Relaxed crystal structures

NaAg2F6 (P1), relaxed in r2SCAN:
{"group": "P1", "cell": {"a": 5.926, "b": 5.988, "c": 5.899, "alpha": 55.68, "beta": 57.75, "gamma": 58.4}, "sites": [["Ag", "1a", 0, 0, 0], ["Ag", "1a", 0.5041, 0.4974, 0.5057], ["Na", "1a", 0.2004, 0.2114, 0.2196], ["F", "1a", 0.7896, 0.1463, 0.3133], ["F", "1a", 0.2243, 0.8758, 0.6671], ["F", "1a", 0.3416, 0.7652, 0.1823], ["F", "1a", 0.6325, 0.2495, 0.8554], ["F", "1a", 0.1814, 0.3401, 0.7584], ["F", "1a", 0.8482, 0.6287, 0.2647]]}

Nb2F9 (C2), relaxed in r2SCAN:
{"group": "C2", "cell": {"a": 5.298, "b": 11.151, "c": 5.995, "beta": 91.3}, "sites": [["Nb", "2a", 0, 0, 0], ["Nb", "2b", 0, 0.4622, 0.5], ["F", "2a", 0, 0.1671, 0], ["F", "2a", 0, 0.8335, 0], ["F", "2b", 0, 0.6285, 0.5], ["F", "4c", 0.1725, 0.5002, 0.8085], ["F", "4c", 0.2086, 0.9988, 0.7154], ["F", "4c", 0.2304, 0.3395, 0.5476]]}
